Relaxed crystal structures

K2PdF4 (I4/mmm), relaxed in r2SCAN+rVV10:
{"group": "I4/mmm", "cell": {"a": 5.993, "c": 6.841}, "sites": [["K", "4d", 0, 0.5, 0.25], ["Pd", "2a", 0, 0, 0], ["F", "8h", 0.2318, 0.2318, 0]]}

Na2PdCl4 (P21/c), relaxed in r2SCAN+rVV10:
{"group": "P2_1/c", "cell": {"a": 3.963, "b": 10.373, "c": 7.935, "beta": 105.71}, "sites": [["Na", "4e", 0.3002, 0.3388, 0.1344], ["Pd", "2a", 0, 0, 0], ["Cl", "4e", 0.1628, 0.0221, 0.3017], ["Cl", "4e", 0.7217, 0.1984, 0.9683]]}

Li2PdF4 (P21/c), relaxed in r2SCAN+rVV10:
{"group": "P2_1/c", "cell": {"a": 2.957, "b": 8.501, "c": 6.448, "beta": 113.22}, "sites": [["Li", "4e", 0.3272, 0.3526, 0.0577], ["Pd", "2a", 0, 0, 0], ["F", "4e", 0.0879, -0.0082, 0.3192], ["F", "4e", 0.7516, 0.2204, 0.9516]]}

Li2PdF4 (I4/m), relaxed in r2SCAN+rVV10:
{"group": "I4/m", "cell": {"a": 5.754, "c": 5.241}, "sites": [["Li", "4d", 0, 0.5, 0.25], ["Pd", "2a", 0, 0, 0], ["F", "8h", 0.1384, 0.3138, 0]]}
